Relaxed structures: Mg2AsH

In Mg2AsH, one As atom in 8 was replaced by C, Ge or Se. All runs used one cell of 32 atoms, in which the atoms and the lattice relaxed.

C substituting for As in Mg2AsH (P4/mmm), 1 in 8, relaxed in PBEsol (VASP):
32
Lattice="-0.0062 8.3345 -0.0128 -8.4851 0.0062 -0.0932 4.3201 4.1531 7.0815" pbc="T T T"
Mg -6.422 0.089 -0.046
Mg -6.439 4.057 0.031
H -0.01 4.171 0.013
Mg -4.279 6.235 -0.015
Mg -0.026 6.24 0.023
H 0.002 8.314 0.006
H -4.316 4.121 0.053
H -4.327 8.376 0.051
Mg 0.066 2.069 0.156
Mg -4.524 2.084 0.502
C -6.552 2.111 1.553
As -2.161 2.094 1.748
As -2.157 6.245 1.678
As -6.386 6.266 1.695
Mg -6.251 8.639 2.978
Mg -6.245 3.917 3.072
Mg 0.131 2.094 3.235
H -4.192 4.096 3.403
H 0.072 4.146 3.42
Mg -1.995 8.309 3.446
H -4.204 8.41 3.372
H 0.073 8.363 3.393
Mg -1.999 4.198 3.472
Mg -4.22 6.266 3.524
Mg 0.191 6.261 3.705
Mg -4.076 10.421 3.748
As -2.018 6.257 5.229
As 2.148 10.393 5.227
As 2.275 6.197 5.306
As -1.953 10.393 5.279
Mg 2.13 8.263 6.922
Mg 2.127 4.181 6.963

Ge substituting for As in Mg2AsH (P4/mmm), 1 in 8, relaxed in PBEsol (VASP):
{"group": "I4/mmm", "cell": {"a": 8.515, "c": 14.24}, "sites": [["As", "2b", 0, 0, 0.5], ["As", "4c", 0, 0.5, 0], ["As", "4d", 0, 0.5, 0.25], ["As", "4e", 0, 0, 0.2475], ["Ge", "2a", 0, 0, 0], ["H", "16m", 0.2463, 0.2463, 0.3738], ["Mg", "16n", 0, 0.2506, 0.3738], ["Mg", "16n", 0, 0.2517, 0.1217]]}

Se substituting for As in Mg2AsH (P4/mmm), 1 in 8, relaxed in PBEsol (VASP):
{"group": "I4/mmm", "cell": {"a": 8.421, "c": 14.602}, "sites": [["As", "2a", 0, 0, 0], ["As", "4c", 0, 0.5, 0], ["As", "4d", 0, 0.5, 0.25], ["As", "4e", 0, 0, 0.2508], ["H", "16m", 0.2478, 0.2478, 0.3762], ["Mg", "16n", 0, 0.2504, 0.1233], ["Mg", "16n", 0, 0.2534, 0.3702], ["Se", "2b", 0, 0, 0.5]]}
